Relaxed surfaces of SbNi21N7In4Cd2 (P4/mmm)

Miller indices refer to the conventional cell with roughly a = 3.8 Å, c = 26.9 Å. A slab's termination, or an adsorbate's site, needn't be the most stable one. Unless it was free, the lattice is the bulk crystal's, which may come from another functional.

A (001) slab (2 Cd, 4 In, 7 N, 21 Ni and 1 Sb atoms), relaxed in RPBE with the first 17 atoms held:
35
Lattice="3.9154 0 0 0 3.9154 0 0 0 39.7769" pbc="T T F"
Sb 0 0 5.679
Ni 1.958 1.958 6.148
Ni 1.958 0 7.906
Ni 0 1.958 7.906
N 1.958 1.958 7.997
In 0 0 9.92
Ni 1.958 1.958 9.902
Ni 1.958 0 11.819
Ni 0 1.958 11.819
N 1.958 1.958 11.878
Cd 0 0 13.797
Ni 1.958 1.958 13.798
N 1.958 1.958 15.716
Ni 1.958 0 15.775
Ni 0 1.958 15.775
In 0 0 17.682
Ni 1.958 1.958 17.689
Ni 1.958 0 19.64
Ni 0 1.958 19.64
N 1.958 1.958 19.639
In 0 0 21.598
Ni 1.958 1.958 21.589
Ni 1.958 0 23.507
Ni 0 1.958 23.507
N 1.958 1.958 23.562
Cd 0 0 25.489
Ni 1.958 1.958 25.484
N 1.958 1.958 27.397
Ni 1.958 0 27.47
Ni 0 1.958 27.47
In 0 0 29.401
Ni 1.958 1.958 29.381
Ni 1.958 0 31.242
Ni 0 1.958 31.242
N 1.958 1.958 31.341

A (001) slab with H added as an adsorbate (8 Cd, 1 H, 16 In, 28 N, 84 Ni and 4 Sb atoms), relaxed in RPBE with the first 68 atoms held:
141
Lattice="7.8307 0 0 0 7.8307 0 0 0 39.7769" pbc="T T F"
Sb 0 0 5.679
Sb 3.915 0 5.679
Sb 0 3.915 5.679
Sb 3.915 3.915 5.679
Ni 1.958 1.958 6.148
Ni 5.873 1.958 6.148
Ni 1.958 5.873 6.148
Ni 5.873 5.873 6.148
Ni 1.958 0 7.906
Ni 5.873 0 7.906
Ni 0 1.958 7.906
Ni 3.915 1.958 7.906
Ni 1.958 3.915 7.906
Ni 5.873 3.915 7.906
Ni 0 5.873 7.906
Ni 3.915 5.873 7.906
N 1.958 1.958 7.997
N 5.873 1.958 7.997
N 1.958 5.873 7.997
N 5.873 5.873 7.997
In 0 0 9.92
In 3.915 0 9.92
Ni 1.958 1.958 9.902
Ni 5.873 1.958 9.902
In 0 3.915 9.92
In 3.915 3.915 9.92
Ni 1.958 5.873 9.902
Ni 5.873 5.873 9.902
Ni 1.958 0 11.819
Ni 5.873 0 11.819
Ni 0 1.958 11.819
Ni 3.915 1.958 11.819
Ni 1.958 3.915 11.819
Ni 5.873 3.915 11.819
Ni 0 5.873 11.819
Ni 3.915 5.873 11.819
N 1.958 1.958 11.878
N 5.873 1.958 11.878
N 1.958 5.873 11.878
N 5.873 5.873 11.878
Cd 0 0 13.797
Cd 3.915 0 13.797
Ni 1.958 1.958 13.798
Ni 5.873 1.958 13.798
Cd 0 3.915 13.797
Cd 3.915 3.915 13.797
Ni 1.958 5.873 13.798
Ni 5.873 5.873 13.798
N 1.958 1.958 15.716
N 5.873 1.958 15.716
N 1.958 5.873 15.716
N 5.873 5.873 15.716
Ni 1.958 0 15.775
Ni 5.873 0 15.775
Ni 0 1.958 15.775
Ni 3.915 1.958 15.775
Ni 1.958 3.915 15.775
Ni 5.873 3.915 15.775
Ni 0 5.873 15.775
Ni 3.915 5.873 15.775
In 0 0 17.682
In 3.915 0 17.682
Ni 1.958 1.958 17.689
Ni 5.873 1.958 17.689
In 0 3.915 17.682
In 3.915 3.915 17.682
Ni 1.958 5.873 17.689
Ni 5.873 5.873 17.689
Ni 1.958 -0.001 19.638
Ni 5.873 0 19.637
Ni -0.001 1.958 19.638
N 1.958 1.958 19.635
Ni 3.916 1.958 19.638
N 5.873 1.958 19.638
Ni 1.958 3.916 19.638
Ni 5.873 3.915 19.637
Ni 0 5.873 19.637
N 1.958 5.873 19.638
Ni 3.915 5.873 19.637
N 5.873 5.873 19.638
Ni 1.958 1.958 21.584
Ni 5.873 1.958 21.589
In 3.916 3.916 21.591
In 7.83 3.916 21.591
Ni 1.958 5.873 21.589
Ni 5.873 5.873 21.588
In 3.916 7.83 21.591
In 7.83 7.83 21.591
Ni 5.873 0 23.501
N 1.958 1.958 23.545
Ni 3.916 1.958 23.501
Ni 7.83 1.958 23.501
Ni 1.958 3.916 23.501
Ni 5.873 3.916 23.501
Ni 0 5.873 23.501
Ni 3.916 5.873 23.501
Ni 1.958 7.83 23.501
N 5.873 1.958 23.559
N 1.958 5.873 23.559
N 5.873 5.873 23.561
Ni 1.958 1.958 25.462
Ni 5.873 1.958 25.481
Cd 3.92 3.92 25.484
Cd 7.826 3.92 25.484
Ni 1.958 5.873 25.481
Ni 5.873 5.873 25.483
Cd 3.92 7.826 25.484
Cd 7.826 7.826 25.484
N 1.958 1.958 27.363
Ni 3.924 1.958 27.448
N 5.873 1.958 27.399
Ni 7.822 1.958 27.448
Ni 1.958 3.924 27.448
N 1.958 5.873 27.399
N 5.873 5.873 27.401
Ni 1.958 7.822 27.448
Ni 5.873 3.92 27.479
Ni 3.92 5.873 27.479
Ni 7.827 5.873 27.479
Ni 5.873 7.827 27.479
Ni 1.958 1.958 29.238
In 0.022 0.022 29.41
In 3.893 0.022 29.41
Ni 5.873 1.958 29.385
In 0.022 3.893 29.41
In 3.893 3.893 29.41
Ni 1.958 5.873 29.385
Ni 5.873 5.873 29.391
Ni 5.873 0 31.238
Ni 5.873 3.916 31.238
Ni 0 5.873 31.238
Ni 3.916 5.873 31.238
Ni 3.918 1.958 31.278
N 5.873 1.958 31.334
Ni 7.828 1.958 31.278
Ni 1.958 3.918 31.278
N 1.958 5.873 31.334
N 5.873 5.873 31.334
Ni 1.958 7.828 31.278
N 1.958 1.958 31.83
H 1.958 1.958 32.862

A (001) slab with H added as an adsorbate (8 Cd, 1 H, 16 In, 28 N, 84 Ni and 4 Sb atoms), relaxed in RPBE with the first 72 atoms held:
141
Lattice="7.8307 0 0 0 7.8307 0 0 0 39.7769" pbc="T T F"
N 1.958 1.958 5.94
N 5.873 1.958 5.94
N 1.958 5.873 5.94
N 5.873 5.873 5.94
Ni 1.958 0 6.041
Ni 5.873 0 6.041
Ni 0 1.958 6.041
Ni 3.915 1.958 6.041
Ni 1.958 3.915 6.041
Ni 5.873 3.915 6.041
Ni 0 5.873 6.041
Ni 3.915 5.873 6.041
In 0 0 7.885
In 3.915 0 7.885
Ni 1.958 1.958 7.899
Ni 5.873 1.958 7.899
In 0 3.915 7.885
In 3.915 3.915 7.885
Ni 1.958 5.873 7.899
Ni 5.873 5.873 7.899
Ni 1.958 0 9.819
Ni 5.873 0 9.819
Ni 0 1.958 9.819
Ni 3.915 1.958 9.819
Ni 1.958 3.915 9.819
Ni 5.873 3.915 9.819
Ni 0 5.873 9.819
Ni 3.915 5.873 9.819
N 1.958 1.958 9.878
N 5.873 1.958 9.878
N 1.958 5.873 9.878
N 5.873 5.873 9.878
Cd 0 0 11.797
Cd 3.915 0 11.797
Ni 1.958 1.958 11.798
Ni 5.873 1.958 11.798
Cd 0 3.915 11.797
Cd 3.915 3.915 11.797
Ni 1.958 5.873 11.798
Ni 5.873 5.873 11.798
N 1.958 1.958 13.716
N 5.873 1.958 13.716
N 1.958 5.873 13.716
N 5.873 5.873 13.716
Ni 1.958 0 13.775
Ni 5.873 0 13.775
Ni 0 1.958 13.775
Ni 3.915 1.958 13.775
Ni 1.958 3.915 13.775
Ni 5.873 3.915 13.775
Ni 0 5.873 13.775
Ni 3.915 5.873 13.775
In 0 0 15.682
In 3.915 0 15.682
Ni 1.958 1.958 15.689
Ni 5.873 1.958 15.689
In 0 3.915 15.682
In 3.915 3.915 15.682
Ni 1.958 5.873 15.689
Ni 5.873 5.873 15.689
Ni 1.958 0 17.639
Ni 5.873 0 17.639
Ni 0 1.958 17.639
N 1.958 1.958 17.639
Ni 3.915 1.958 17.639
N 5.873 1.958 17.639
Ni 1.958 3.915 17.639
Ni 5.873 3.915 17.639
Ni 0 5.873 17.639
N 1.958 5.873 17.639
Ni 3.915 5.873 17.639
N 5.873 5.873 17.639
In 0 0 19.595
In 3.915 0 19.595
Ni 1.958 1.958 19.59
Ni 5.873 1.958 19.589
In 0 3.915 19.595
In 3.915 3.915 19.595
Ni 1.958 5.873 19.589
Ni 5.873 5.873 19.588
Ni 1.958 0.001 21.505
Ni 5.873 0 21.504
Ni 0.001 1.958 21.505
Ni 3.915 1.958 21.505
Ni 1.958 3.915 21.505
Ni 5.873 3.915 21.504
Ni 0 5.873 21.504
Ni 3.915 5.873 21.504
N 1.958 1.958 21.565
N 5.873 1.958 21.561
N 1.958 5.873 21.561
N 5.873 5.873 21.559
Cd 0.001 0.001 23.491
Cd 3.914 0.001 23.491
Ni 1.958 1.958 23.488
Ni 5.873 1.958 23.481
Cd 0.001 3.914 23.491
Cd 3.914 3.914 23.491
Ni 1.958 5.873 23.481
Ni 5.873 5.873 23.479
N 1.958 1.958 25.406
N 5.873 1.958 25.393
N 1.958 5.873 25.393
N 5.873 5.873 25.389
Ni 1.958 0.001 25.475
Ni 5.873 0 25.468
Ni 0.001 1.958 25.475
Ni 3.915 1.958 25.475
Ni 1.958 3.915 25.475
Ni 5.873 3.915 25.468
Ni 0 5.873 25.468
Ni 3.915 5.873 25.468
In 0.007 0.007 27.4
In 3.908 0.007 27.4
Ni 1.958 1.958 27.385
Ni 5.873 1.958 27.372
In 0.007 3.908 27.4
In 3.908 3.908 27.4
Ni 1.958 5.873 27.372
Ni 5.873 5.873 27.362
N 1.958 1.958 29.289
N 5.873 1.958 29.281
N 1.958 5.873 29.281
N 5.873 5.873 29.269
Ni 5.873 0.01 29.357
Ni 5.873 3.905 29.357
Ni 0.01 5.873 29.357
Ni 3.905 5.873 29.357
Ni 1.958 0.003 29.451
Ni 0.003 1.958 29.451
Ni 3.913 1.958 29.451
Ni 1.958 3.913 29.451
Ni 5.873 1.958 31.14
Ni 1.958 5.873 31.14
Ni 5.873 5.873 31.093
Ni 1.958 1.958 31.197
Sb 3.926 3.926 31.586
Sb 7.82 3.926 31.586
Sb 3.926 7.82 31.586
Sb 7.82 7.82 31.586
H 1.958 1.958 32.706

A (001) slab (8 Cd, 16 In, 28 N, 84 Ni and 4 Sb atoms), relaxed in RPBE with the first 68 atoms held:
140
Lattice="7.8307 0 0 0 7.8307 0 0 0 39.7769" pbc="T T F"
Sb 0 0 5.679
Sb 3.915 0 5.679
Sb 0 3.915 5.679
Sb 3.915 3.915 5.679
Ni 1.958 1.958 6.148
Ni 5.873 1.958 6.148
Ni 1.958 5.873 6.148
Ni 5.873 5.873 6.148
Ni 1.958 0 7.906
Ni 5.873 0 7.906
Ni 0 1.958 7.906
Ni 3.915 1.958 7.906
Ni 1.958 3.915 7.906
Ni 5.873 3.915 7.906
Ni 0 5.873 7.906
Ni 3.915 5.873 7.906
N 1.958 1.958 7.997
N 5.873 1.958 7.997
N 1.958 5.873 7.997
N 5.873 5.873 7.997
In 0 0 9.92
In 3.915 0 9.92
Ni 1.958 1.958 9.902
Ni 5.873 1.958 9.902
In 0 3.915 9.92
In 3.915 3.915 9.92
Ni 1.958 5.873 9.902
Ni 5.873 5.873 9.902
Ni 1.958 0 11.819
Ni 5.873 0 11.819
Ni 0 1.958 11.819
Ni 3.915 1.958 11.819
Ni 1.958 3.915 11.819
Ni 5.873 3.915 11.819
Ni 0 5.873 11.819
Ni 3.915 5.873 11.819
N 1.958 1.958 11.878
N 5.873 1.958 11.878
N 1.958 5.873 11.878
N 5.873 5.873 11.878
Cd 0 0 13.797
Cd 3.915 0 13.797
Ni 1.958 1.958 13.798
Ni 5.873 1.958 13.798
Cd 0 3.915 13.797
Cd 3.915 3.915 13.797
Ni 1.958 5.873 13.798
Ni 5.873 5.873 13.798
N 1.958 1.958 15.716
N 5.873 1.958 15.716
N 1.958 5.873 15.716
N 5.873 5.873 15.716
Ni 1.958 0 15.775
Ni 5.873 0 15.775
Ni 0 1.958 15.775
Ni 3.915 1.958 15.775
Ni 1.958 3.915 15.775
Ni 5.873 3.915 15.775
Ni 0 5.873 15.775
Ni 3.915 5.873 15.775
In 0 0 17.682
In 3.915 0 17.682
Ni 1.958 1.958 17.689
Ni 5.873 1.958 17.689
In 0 3.915 17.682
In 3.915 3.915 17.682
Ni 1.958 5.873 17.689
Ni 5.873 5.873 17.689
Ni 1.958 0 19.638
Ni 5.873 0 19.638
Ni 0 1.958 19.638
N 1.958 1.958 19.638
Ni 3.915 1.958 19.638
N 5.873 1.958 19.638
Ni 1.958 3.915 19.638
Ni 5.873 3.915 19.638
Ni 0 5.873 19.638
N 1.958 5.873 19.638
Ni 3.915 5.873 19.638
N 5.873 5.873 19.638
In 0 0 21.592
In 3.915 0 21.592
Ni 1.958 1.958 21.588
Ni 5.873 1.958 21.588
In 0 3.915 21.592
In 3.915 3.915 21.592
Ni 1.958 5.873 21.588
Ni 5.873 5.873 21.588
Ni 1.958 0 23.503
Ni 5.873 0 23.503
Ni 0 1.958 23.503
Ni 3.915 1.958 23.503
Ni 1.958 3.915 23.503
Ni 5.873 3.915 23.503
Ni 0 5.873 23.503
Ni 3.915 5.873 23.503
N 1.958 1.958 23.559
N 5.873 1.958 23.559
N 1.958 5.873 23.559
N 5.873 5.873 23.559
Cd 0 0 25.484
Cd 3.915 0 25.484
Ni 1.958 1.958 25.481
Ni 5.873 1.958 25.48
Cd 0 3.915 25.484
Cd 3.915 3.915 25.484
Ni 1.958 5.873 25.48
Ni 5.873 5.873 25.481
N 1.958 1.958 27.395
N 5.873 1.958 27.394
N 1.958 5.873 27.394
N 5.873 5.873 27.394
Ni 1.958 0 27.465
Ni 5.873 0 27.466
Ni 0 1.958 27.465
Ni 3.915 1.958 27.465
Ni 1.958 3.915 27.465
Ni 5.873 3.915 27.466
Ni 0 5.873 27.466
Ni 3.915 5.873 27.466
In 0 0 29.397
In 3.915 0 29.397
Ni 1.958 1.958 29.381
Ni 5.873 1.958 29.38
In 0 3.915 29.397
In 3.915 3.915 29.397
Ni 1.958 5.873 29.38
Ni 5.873 5.873 29.38
Ni 1.958 0 31.238
Ni 5.873 0 31.237
Ni 0 1.958 31.238
Ni 3.916 1.958 31.238
Ni 1.958 3.916 31.238
Ni 5.873 3.916 31.237
Ni 0 5.873 31.237
Ni 3.916 5.873 31.237
N 1.958 1.958 31.339
N 5.873 1.958 31.339
N 1.958 5.873 31.339
N 5.873 5.873 31.339

A (001) slab with Cl added as an adsorbate (8 Cd, 1 Cl, 16 In, 28 N, 84 Ni and 4 Sb atoms), relaxed in RPBE with the first 72 atoms held:
141
Lattice="7.8307 0 0 0 7.8307 0 0 0 39.7769" pbc="T T F"
N 1.958 1.958 5.94
N 5.873 1.958 5.94
N 1.958 5.873 5.94
N 5.873 5.873 5.94
Ni 1.958 0 6.041
Ni 5.873 0 6.041
Ni 0 1.958 6.041
Ni 3.915 1.958 6.041
Ni 1.958 3.915 6.041
Ni 5.873 3.915 6.041
Ni 0 5.873 6.041
Ni 3.915 5.873 6.041
In 0 0 7.885
In 3.915 0 7.885
Ni 1.958 1.958 7.899
Ni 5.873 1.958 7.899
In 0 3.915 7.885
In 3.915 3.915 7.885
Ni 1.958 5.873 7.899
Ni 5.873 5.873 7.899
Ni 1.958 0 9.819
Ni 5.873 0 9.819
Ni 0 1.958 9.819
Ni 3.915 1.958 9.819
Ni 1.958 3.915 9.819
Ni 5.873 3.915 9.819
Ni 0 5.873 9.819
Ni 3.915 5.873 9.819
N 1.958 1.958 9.878
N 5.873 1.958 9.878
N 1.958 5.873 9.878
N 5.873 5.873 9.878
Cd 0 0 11.797
Cd 3.915 0 11.797
Ni 1.958 1.958 11.798
Ni 5.873 1.958 11.798
Cd 0 3.915 11.797
Cd 3.915 3.915 11.797
Ni 1.958 5.873 11.798
Ni 5.873 5.873 11.798
N 1.958 1.958 13.716
N 5.873 1.958 13.716
N 1.958 5.873 13.716
N 5.873 5.873 13.716
Ni 1.958 0 13.775
Ni 5.873 0 13.775
Ni 0 1.958 13.775
Ni 3.915 1.958 13.775
Ni 1.958 3.915 13.775
Ni 5.873 3.915 13.775
Ni 0 5.873 13.775
Ni 3.915 5.873 13.775
In 0 0 15.682
In 3.915 0 15.682
Ni 1.958 1.958 15.689
Ni 5.873 1.958 15.689
In 0 3.915 15.682
In 3.915 3.915 15.682
Ni 1.958 5.873 15.689
Ni 5.873 5.873 15.689
Ni 1.958 0 17.639
Ni 5.873 0 17.639
Ni 0 1.958 17.639
N 1.958 1.958 17.639
Ni 3.915 1.958 17.639
N 5.873 1.958 17.639
Ni 1.958 3.915 17.639
Ni 5.873 3.915 17.639
Ni 0 5.873 17.639
N 1.958 5.873 17.639
Ni 3.915 5.873 17.639
N 5.873 5.873 17.639
In 0.001 0.001 19.594
In 3.914 0.001 19.594
Ni 1.957 1.958 19.591
Ni 5.873 1.958 19.589
In 0.001 3.915 19.594
In 3.914 3.915 19.594
Ni 1.958 5.873 19.589
Ni 5.873 5.873 19.587
Ni 1.957 0.001 21.505
Ni 5.873 0.001 21.501
Ni 0.001 1.958 21.505
Ni 3.914 1.958 21.504
Ni 1.957 3.914 21.505
Ni 5.873 3.915 21.501
Ni 0.001 5.873 21.501
Ni 3.914 5.873 21.501
N 1.957 1.958 21.569
N 5.873 1.958 21.56
N 1.957 5.873 21.56
N 5.873 5.873 21.554
Cd 0.001 0.001 23.487
Cd 3.914 0.001 23.487
Ni 1.958 1.958 23.495
Ni 5.872 1.958 23.481
Cd 0.001 3.914 23.487
Cd 3.914 3.914 23.487
Ni 1.957 5.873 23.481
Ni 5.873 5.873 23.471
N 1.957 1.958 25.42
N 5.873 1.958 25.394
N 1.957 5.873 25.394
N 5.873 5.873 25.376
Ni 1.957 0.003 25.473
Ni 5.873 0.002 25.465
Ni 0.003 1.958 25.471
Ni 3.912 1.958 25.474
Ni 1.957 3.912 25.473
Ni 5.873 3.913 25.465
Ni 0.002 5.873 25.465
Ni 3.913 5.873 25.465
Ni 5.873 5.873 27.339
In 0.009 0.01 27.399
In 3.905 0.009 27.398
Ni 1.954 1.958 27.416
Ni 5.876 1.958 27.373
In 0.009 3.906 27.399
In 3.905 3.906 27.398
Ni 1.957 5.873 27.373
N 5.872 5.873 29.225
N 5.873 1.958 29.285
N 1.957 5.873 29.285
Ni 1.957 0.004 29.42
Ni 5.873 0.01 29.364
Ni 0.004 1.958 29.426
N 1.958 1.958 29.366
Ni 3.911 1.958 29.414
Ni 1.957 3.911 29.42
Ni 5.873 3.905 29.364
Ni 0.009 5.873 29.365
Ni 3.905 5.873 29.364
Ni 5.869 1.958 31.14
Ni 1.958 5.873 31.14
Ni 5.872 5.873 31.055
Ni 1.966 1.958 31.21
Sb 3.999 3.999 31.602
Sb 7.746 3.999 31.6
Sb 3.999 7.747 31.602
Sb 7.746 7.747 31.6
Cl 1.954 1.958 33.452

A (001) slab (8 Cd, 16 In, 28 N, 84 Ni and 4 Sb atoms), relaxed in RPBE with the first 72 atoms held:
140
Lattice="7.8307 0 0 0 7.8307 0 0 0 39.7769" pbc="T T F"
N 1.958 1.958 5.94
N 5.873 1.958 5.94
N 1.958 5.873 5.94
N 5.873 5.873 5.94
Ni 1.958 0 6.041
Ni 5.873 0 6.041
Ni 0 1.958 6.041
Ni 3.915 1.958 6.041
Ni 1.958 3.915 6.041
Ni 5.873 3.915 6.041
Ni 0 5.873 6.041
Ni 3.915 5.873 6.041
In 0 0 7.885
In 3.915 0 7.885
Ni 1.958 1.958 7.899
Ni 5.873 1.958 7.899
In 0 3.915 7.885
In 3.915 3.915 7.885
Ni 1.958 5.873 7.899
Ni 5.873 5.873 7.899
Ni 1.958 0 9.819
Ni 5.873 0 9.819
Ni 0 1.958 9.819
Ni 3.915 1.958 9.819
Ni 1.958 3.915 9.819
Ni 5.873 3.915 9.819
Ni 0 5.873 9.819
Ni 3.915 5.873 9.819
N 1.958 1.958 9.878
N 5.873 1.958 9.878
N 1.958 5.873 9.878
N 5.873 5.873 9.878
Cd 0 0 11.797
Cd 3.915 0 11.797
Ni 1.958 1.958 11.798
Ni 5.873 1.958 11.798
Cd 0 3.915 11.797
Cd 3.915 3.915 11.797
Ni 1.958 5.873 11.798
Ni 5.873 5.873 11.798
N 1.958 1.958 13.716
N 5.873 1.958 13.716
N 1.958 5.873 13.716
N 5.873 5.873 13.716
Ni 1.958 0 13.775
Ni 5.873 0 13.775
Ni 0 1.958 13.775
Ni 3.915 1.958 13.775
Ni 1.958 3.915 13.775
Ni 5.873 3.915 13.775
Ni 0 5.873 13.775
Ni 3.915 5.873 13.775
In 0 0 15.682
In 3.915 0 15.682
Ni 1.958 1.958 15.689
Ni 5.873 1.958 15.689
In 0 3.915 15.682
In 3.915 3.915 15.682
Ni 1.958 5.873 15.689
Ni 5.873 5.873 15.689
Ni 1.958 0 17.639
Ni 5.873 0 17.639
Ni 0 1.958 17.639
N 1.958 1.958 17.639
Ni 3.915 1.958 17.639
N 5.873 1.958 17.639
Ni 1.958 3.915 17.639
Ni 5.873 3.915 17.639
Ni 0 5.873 17.639
N 1.958 5.873 17.639
Ni 3.915 5.873 17.639
N 5.873 5.873 17.639
In 0 0 19.593
In 3.915 0 19.593
Ni 1.958 1.958 19.588
Ni 5.873 1.958 19.588
In 0 3.915 19.593
In 3.915 3.915 19.593
Ni 1.958 5.873 19.588
Ni 5.873 5.873 19.588
Ni 1.958 0 21.501
Ni 5.873 0 21.501
Ni 0 1.958 21.501
Ni 3.915 1.958 21.501
Ni 1.958 3.915 21.501
Ni 5.873 3.915 21.501
Ni 0 5.873 21.501
Ni 3.915 5.873 21.501
N 1.958 1.958 21.559
N 5.873 1.958 21.559
N 1.958 5.873 21.559
N 5.873 5.873 21.559
Cd 0 0 23.484
Cd 3.915 0 23.484
Ni 1.957 1.958 23.479
Ni 5.873 1.958 23.479
Cd 0 3.916 23.484
Cd 3.915 3.916 23.484
Ni 1.957 5.873 23.479
Ni 5.873 5.873 23.48
N 1.958 1.958 25.392
N 5.873 1.958 25.392
N 1.957 5.873 25.392
N 5.873 5.873 25.392
Ni 1.957 0 25.465
Ni 5.873 0 25.466
Ni 0 1.958 25.466
Ni 3.915 1.958 25.465
Ni 1.957 3.915 25.465
Ni 5.873 3.915 25.466
Ni 0 5.873 25.466
Ni 3.915 5.873 25.466
In 0 0 27.395
In 3.915 0 27.395
Ni 1.958 1.958 27.374
Ni 5.872 1.958 27.374
In 0 3.915 27.395
In 3.915 3.916 27.395
Ni 1.957 5.873 27.374
Ni 5.873 5.873 27.374
N 1.957 1.958 29.282
N 5.873 1.958 29.283
N 1.957 5.873 29.283
N 5.872 5.873 29.283
Ni 1.956 0 29.389
Ni 5.874 0 29.39
Ni 0 1.958 29.394
Ni 3.915 1.958 29.384
Ni 1.956 3.915 29.389
Ni 5.874 3.915 29.39
Ni 0 5.873 29.391
Ni 3.915 5.873 29.388
Ni 1.964 1.958 31.133
Ni 5.867 1.958 31.133
Ni 1.959 5.873 31.133
Ni 5.871 5.873 31.133
Sb 3.915 0 31.611
Sb 7.83 0 31.607
Sb 3.915 3.916 31.611
Sb 7.83 3.916 31.607
